Relaxed structures from a DFT study of O on N's site next to interstitial N in AlN (P63mc)

They can include metastable forms and reference structures, such as a clean host or a free molecule. Learned potentials proposed many of the starting structures, and made any amorphous part.

A periodic cell (Al80N80O), relaxed in HSE06:
161
Lattice="-12.419 0 0 6.2095 -5.3776 9.9362 -1.5524 13.4439 0" pbc="T T T"
Al -12.419 1.794 0.01
Al -6.212 1.795 0.007
Al -3.108 1.8 0.014
Al -4.657 4.482 0.001
Al -6.207 7.164 0.005
Al -3.109 7.161 0.006
Al -7.768 9.86 0.013
Al -1.546 9.861 0.017
Al -12.415 12.55 0.012
Al -9.317 12.547 0.009
N -0.106 7.231 1.707
N -10.859 4.458 1.823
N -9.292 7.174 1.825
N -10.864 -0.895 1.905
N -7.766 -0.901 1.905
N -4.659 -0.896 1.9
N -1.555 -0.891 1.9
N -9.312 1.792 1.895
N -6.212 1.793 1.904
N -3.105 1.8 1.908
N 0.005 1.803 1.907
N -7.764 4.482 1.894
N -4.656 4.48 1.9
N -1.542 4.491 1.894
N -6.214 7.165 1.898
N -3.116 7.166 1.9
N -10.873 9.843 1.895
N -7.773 9.851 1.909
N -4.661 9.86 1.897
N -1.556 9.867 1.908
Al -10.922 6.305 2.023
Al -10.864 0.897 2.484
Al -7.763 0.893 2.483
Al -4.657 0.897 2.483
Al -1.551 0.902 2.482
Al -9.318 3.589 2.473
Al -6.21 3.586 2.484
Al -3.096 3.594 2.485
Al 0.014 3.603 2.483
Al -7.77 6.275 2.477
Al -4.66 6.274 2.485
Al -1.544 6.292 2.476
Al -9.326 8.942 2.486
Al -0.012 8.945 2.481
Al -6.212 8.959 2.48
Al -3.108 8.962 2.482
Al -10.87 11.638 2.485
Al -7.763 11.647 2.481
Al -4.659 11.652 2.481
Al -1.555 11.655 2.484
O 1.032 6.575 3.674
N -9.316 -1.806 4.381
N -6.206 -1.798 4.38
N -3.107 -1.791 4.382
N -0.004 -1.785 4.382
N -7.754 0.884 4.381
N -4.655 0.897 4.384
N -1.553 0.901 4.381
N 1.554 0.892 4.381
N -9.303 3.559 4.372
N -6.208 3.585 4.384
N -3.092 3.589 4.383
N 0.021 3.595 4.386
N -7.737 6.278 4.377
N -4.653 6.275 4.379
N -1.571 6.283 4.391
N -9.316 8.941 4.389
N -6.21 8.96 4.381
N -3.11 8.965 4.383
N -0.019 8.977 4.396
N 1.693 6.191 4.896
Al -7.764 -0.911 4.955
Al -4.657 -0.896 4.964
Al -1.553 -0.894 4.959
Al 1.552 -0.903 4.966
Al -9.305 1.773 4.959
Al -6.207 1.791 4.963
Al -3.103 1.797 4.964
Al 0 1.789 4.962
Al -7.765 4.484 4.962
Al -4.649 4.486 4.956
Al -1.541 4.495 4.971
Al -6.19 7.169 4.969
Al -3.111 7.174 4.974
Al -0.037 7.192 5.019
Al 1.543 9.845 4.977
Al -7.76 9.858 4.963
Al -4.659 9.858 4.964
Al -1.562 9.869 4.973
Al 1.583 4.361 5.082
Al -9.197 7.204 5.084
N -7.766 -0.911 6.846
N -4.65 4.49 6.848
N -6.209 -3.589 6.861
N -3.107 -3.59 6.861
N -0.008 -3.576 6.873
N 3.105 -3.592 6.878
N -4.657 -0.896 6.868
N -1.551 -0.897 6.854
N 1.553 -0.898 6.865
N -6.21 1.791 6.869
N -3.105 1.794 6.868
N 0.001 1.792 6.859
N 3.102 1.789 6.852
N -7.771 4.487 6.858
N -1.542 4.485 6.869
N -6.204 7.167 6.87
N -3.111 7.172 6.873
N -0.039 7.194 6.921
N 1.563 4.431 6.956
N -9.268 7.187 6.957
Al -6.216 -1.799 7.434
Al -3.097 -1.8 7.433
Al -7.776 0.879 7.416
Al -4.655 0.896 7.445
Al -1.545 0.891 7.433
Al 1.552 0.896 7.449
Al -6.207 3.604 7.415
Al -3.102 3.597 7.434
Al 1.544 6.278 7.426
Al -0.001 -1.789 7.452
Al 3.102 -1.796 7.452
Al -0.009 3.572 7.485
Al 3.125 3.566 7.489
Al -7.74 6.267 7.494
Al -4.655 6.276 7.456
Al -1.565 6.277 7.475
Al -6.21 8.96 7.453
Al -3.106 8.963 7.455
Al -0.011 8.976 7.476
Al 3.109 8.978 7.489
N -6.221 -1.802 9.326
N -3.09 -1.804 9.325
N -1.539 0.888 9.325
N 1.549 0.896 9.347
N 4.623 0.878 9.293
N -6.213 3.623 9.294
N -3.105 3.601 9.327
N 1.55 6.274 9.347
N -4.659 -4.48 9.353
N -1.551 -4.484 9.354
N 1.551 -4.472 9.37
N 4.655 -4.47 9.377
N 0 -1.791 9.351
N 3.103 -1.791 9.351
N -4.661 0.898 9.371
N -0.011 3.579 9.374
N 3.119 3.577 9.375
N -7.754 6.273 9.379
N -4.657 6.276 9.355
N -1.559 6.271 9.37
Al -6.275 1.83 9.807
Al -3.102 -3.591 9.934
Al -4.655 -0.94 9.87
Al -1.551 -0.898 9.93
Al 4.656 -0.894 9.927
Al -3.067 1.814 9.872
Al -4.662 4.48 9.928
Al 1.553 4.482 9.93
Al 0.001 7.17 9.933
Al 3.1 7.17 9.933

A periodic cell (Al80N80O), relaxed in DD-r2SCAN (23.6% exact exchange):
161
Lattice="-12.3744 0 0 6.1872 -5.3583 9.9012 -1.5468 13.3956 0" pbc="T T T"
Al -12.375 1.788 0.012
Al -9.278 1.781 -0.001
Al -6.19 1.789 0.008
Al -3.097 1.794 0.016
Al -4.641 4.466 0.002
Al -6.186 7.139 0.007
Al -3.098 7.136 0.007
Al -7.74 9.826 0.015
Al -1.542 9.826 0.018
Al -12.371 12.505 0.014
Al -9.284 12.502 0.01
Al -3.099 12.503 -0.001
N -0.106 7.206 1.702
N -10.82 4.444 1.82
N -9.26 7.149 1.821
N -10.825 -0.891 1.9
N -7.739 -0.897 1.9
N -4.643 -0.892 1.895
N -1.55 -0.887 1.895
N -9.28 1.787 1.89
N -6.191 1.787 1.899
N -3.094 1.794 1.903
N 0.004 1.797 1.902
N -7.736 4.467 1.889
N -4.64 4.465 1.895
N -1.537 4.476 1.889
N -6.192 7.139 1.893
N -3.106 7.141 1.894
N -10.834 9.809 1.889
N -7.746 9.816 1.904
N -4.645 9.825 1.892
N -1.552 9.833 1.903
Al -10.884 6.284 2.019
Al -10.826 0.894 2.477
Al -7.735 0.891 2.476
Al -4.641 0.895 2.476
Al -1.546 0.899 2.475
Al -9.286 3.577 2.466
Al -6.188 3.574 2.477
Al -3.085 3.582 2.478
Al 0.013 3.591 2.476
Al -7.743 6.253 2.471
Al -4.644 6.252 2.478
Al -1.54 6.271 2.468
Al -9.293 8.91 2.479
Al -6.19 8.928 2.473
Al -3.098 8.931 2.475
Al -0.013 8.914 2.473
Al -10.832 11.597 2.478
Al -7.736 11.606 2.474
Al -4.643 11.611 2.474
Al -1.55 11.614 2.478
O 1.029 6.552 3.662
N -9.283 -1.799 4.367
N -6.185 -1.791 4.366
N -3.097 -1.784 4.368
N -0.005 -1.779 4.368
N -7.727 0.882 4.367
N -4.639 0.895 4.37
N -1.548 0.898 4.368
N 1.548 0.889 4.367
N -9.27 3.547 4.359
N -6.186 3.573 4.37
N -3.082 3.577 4.369
N 0.02 3.583 4.373
N -7.709 6.256 4.364
N -4.637 6.253 4.365
N -1.566 6.261 4.377
N -9.283 8.909 4.376
N -6.188 8.928 4.367
N -3.099 8.934 4.369
N -0.019 8.945 4.381
Al -7.736 -0.907 4.94
Al -4.641 -0.892 4.948
Al -1.548 -0.89 4.944
Al -9.272 1.767 4.943
Al -6.185 1.785 4.948
Al -3.093 1.791 4.948
Al -0.001 1.783 4.947
Al -7.738 4.468 4.947
Al -4.633 4.47 4.941
N 1.687 6.169 4.883
Al -7.733 9.823 4.948
Al -4.643 9.823 4.948
Al 1.546 -0.899 4.95
Al -1.536 4.48 4.955
Al -6.168 7.144 4.954
Al -3.099 7.148 4.958
Al -0.034 7.165 5
Al -1.557 9.834 4.957
Al 1.537 9.81 4.961
Al 1.577 4.346 5.065
Al -9.165 7.179 5.067
N -6.187 -3.575 6.839
N -3.097 -3.577 6.839
N -7.738 -0.907 6.824
N -4.641 -0.892 6.846
N -1.546 -0.893 6.832
N 1.547 -0.894 6.842
N -6.188 1.785 6.846
N -3.094 1.788 6.846
N 0 1.785 6.837
N 3.091 1.783 6.83
N -7.743 4.471 6.836
N -4.634 4.474 6.826
N -1.537 4.47 6.847
N -6.182 7.142 6.848
N -0.008 -3.563 6.85
N 3.093 -3.578 6.855
N 1.557 4.415 6.932
N -3.1 7.147 6.85
N -9.235 7.162 6.933
N -0.039 7.168 6.897
Al -6.194 -1.792 7.41
Al -3.086 -1.793 7.409
Al -0.002 -1.782 7.428
Al 3.09 -1.789 7.427
Al -7.749 0.877 7.392
Al -4.639 0.893 7.421
Al -1.541 0.888 7.409
Al 1.546 0.893 7.424
Al -6.186 3.592 7.391
Al -3.091 3.585 7.41
Al -4.638 6.254 7.432
Al -1.56 6.255 7.45
Al 1.539 6.256 7.402
Al -6.189 8.929 7.429
Al -3.095 8.931 7.431
Al -0.01 3.56 7.461
Al 3.113 3.554 7.464
Al -7.713 6.245 7.469
Al -0.011 8.943 7.45
Al 3.098 8.946 7.464
N -4.643 -4.463 9.322
N -1.546 -4.467 9.323
N 1.545 -4.455 9.338
N 4.638 -4.453 9.345
N -6.199 -1.794 9.295
N -3.08 -1.797 9.294
N 0 -1.784 9.32
N 3.091 -1.785 9.32
N -4.645 0.896 9.34
N -1.534 0.886 9.294
N 1.542 0.893 9.316
N 4.606 0.876 9.263
N -6.191 3.61 9.263
N -3.095 3.588 9.296
N -0.012 3.566 9.342
N 3.107 3.564 9.344
N -1.554 6.249 9.338
N -7.726 6.251 9.347
N -4.641 6.254 9.323
N 1.544 6.252 9.316
Al -4.639 -0.936 9.838
Al -6.253 1.824 9.775
Al -3.057 1.807 9.84
Al -1.546 -0.894 9.896
Al 4.638 -0.89 9.894
Al -4.646 4.465 9.895
Al 1.547 4.467 9.897
Al 0.001 7.145 9.9

A periodic cell (Al80N80O), relaxed in r2SCAN:
161
Lattice="-12.4284 0 0 6.2142 -5.3816 9.9578 -1.5535 13.4541 0" pbc="T T T"
Al -12.429 1.796 0.013
Al -9.319 1.789 0
Al -6.217 1.797 0.009
Al -3.111 1.802 0.017
Al -4.661 4.486 0.003
Al -6.213 7.17 0.008
Al -3.112 7.167 0.008
Al -7.774 9.868 0.016
Al -1.548 9.869 0.019
Al -12.425 12.559 0.015
Al -9.324 12.557 0.011
Al -6.214 12.558 0
Al -3.112 12.557 0
N -0.106 7.237 1.712
N -10.867 4.461 1.828
N -9.298 7.181 1.83
N -10.873 -0.895 1.91
N -7.773 -0.901 1.91
N -4.664 -0.896 1.905
N -1.557 -0.891 1.905
N -9.32 1.794 1.9
N -6.217 1.795 1.908
N -3.108 1.802 1.913
N 0.004 1.804 1.912
N -7.77 4.486 1.899
N -4.66 4.484 1.905
N -1.543 4.495 1.899
N -6.219 7.17 1.903
N -3.119 7.172 1.904
N -10.881 9.852 1.899
N -7.78 9.859 1.914
N -4.665 9.868 1.902
N -1.558 9.875 1.913
Al -10.928 6.309 2.029
Al -10.873 0.898 2.492
Al -7.769 0.894 2.491
Al -4.661 0.899 2.491
Al -1.553 0.903 2.49
Al -9.326 3.592 2.481
Al -6.215 3.589 2.492
Al -3.099 3.597 2.493
Al 0.014 3.606 2.491
Al -7.776 6.28 2.485
Al -4.664 6.279 2.493
Al -1.546 6.297 2.484
Al -9.333 8.949 2.494
Al -6.217 8.967 2.488
Al -3.111 8.97 2.49
Al -0.013 8.953 2.489
Al -10.879 11.648 2.493
Al -7.769 11.657 2.489
Al -4.663 11.661 2.489
Al -1.557 11.664 2.493
O 1.026 6.584 3.675
N -9.323 -1.807 4.392
N -6.212 -1.798 4.39
N -3.11 -1.792 4.392
N -0.005 -1.786 4.392
N -7.761 0.886 4.391
N -4.659 0.899 4.394
N -1.554 0.902 4.391
N 1.554 0.893 4.391
N -9.311 3.563 4.382
N -6.213 3.589 4.394
N -3.096 3.592 4.393
N 0.02 3.598 4.396
N -7.744 6.283 4.387
N -4.658 6.28 4.389
N -1.573 6.288 4.401
N -9.324 8.949 4.4
N -6.215 8.967 4.391
N -3.113 8.973 4.393
N -0.02 8.985 4.406
N 1.695 6.196 4.922
Al -7.77 -0.911 4.969
Al -4.661 -0.896 4.977
Al -1.555 -0.894 4.973
Al 1.553 -0.903 4.979
Al -9.313 1.775 4.973
Al -6.212 1.793 4.977
Al -3.106 1.799 4.977
Al -0.001 1.791 4.976
Al -7.772 4.488 4.976
Al -4.654 4.49 4.97
Al -1.543 4.5 4.984
Al -6.195 7.175 4.983
Al -3.113 7.179 4.987
Al -0.034 7.196 5.03
Al -7.767 9.866 4.977
Al -4.663 9.866 4.977
Al -1.564 9.877 4.987
Al 1.543 9.853 4.991
Al 1.583 4.364 5.094
Al -9.205 7.211 5.096
N -6.214 -3.591 6.877
N -3.11 -3.593 6.877
N -0.008 -3.578 6.889
N 3.106 -3.594 6.893
N -7.772 -0.911 6.862
N -4.661 -0.896 6.884
N -1.553 -0.897 6.87
N 1.553 -0.898 6.88
N -6.215 1.793 6.884
N -3.107 1.796 6.884
N 0 1.793 6.875
N 3.105 1.791 6.868
N -7.777 4.491 6.874
N -4.654 4.493 6.864
N -1.544 4.489 6.885
N -6.209 7.173 6.886
N -3.114 7.178 6.889
N -0.04 7.2 6.937
N 1.564 4.434 6.971
N -9.275 7.193 6.972
Al -7.783 0.881 7.435
Al -6.213 3.607 7.434
Al 1.545 6.283 7.445
Al -6.221 -1.8 7.453
Al -3.1 -1.801 7.452
Al -0.002 -1.79 7.471
Al 3.104 -1.797 7.471
Al -4.659 0.897 7.463
Al -1.547 0.892 7.452
Al 1.553 0.897 7.468
Al -3.104 3.6 7.453
Al -0.01 3.575 7.504
Al 3.127 3.569 7.508
Al -7.746 6.272 7.512
Al -4.659 6.281 7.475
Al -1.567 6.282 7.494
Al -6.216 8.968 7.472
Al -3.109 8.97 7.474
Al -0.012 8.982 7.494
Al 3.111 8.985 7.507
N -6.226 -1.802 9.347
N -3.093 -1.805 9.346
N -1.541 0.889 9.346
N 4.627 0.879 9.315
N -6.218 3.625 9.315
N -3.108 3.604 9.348
N -4.663 -4.483 9.374
N -1.552 -4.487 9.375
N 1.552 -4.475 9.391
N 4.658 -4.473 9.398
N 0 -1.792 9.372
N 3.105 -1.792 9.372
N -4.665 0.899 9.391
N 1.549 0.897 9.368
N -0.012 3.582 9.394
N 3.12 3.58 9.396
N -7.76 6.278 9.399
N -4.661 6.281 9.376
N -1.561 6.276 9.391
N 1.551 6.28 9.368
Al -6.28 1.831 9.832
Al -4.659 -0.941 9.895
Al -3.069 1.815 9.896
Al -1.552 -0.898 9.954
Al 4.659 -0.894 9.951
Al -4.666 4.484 9.952
Al 1.554 4.486 9.955
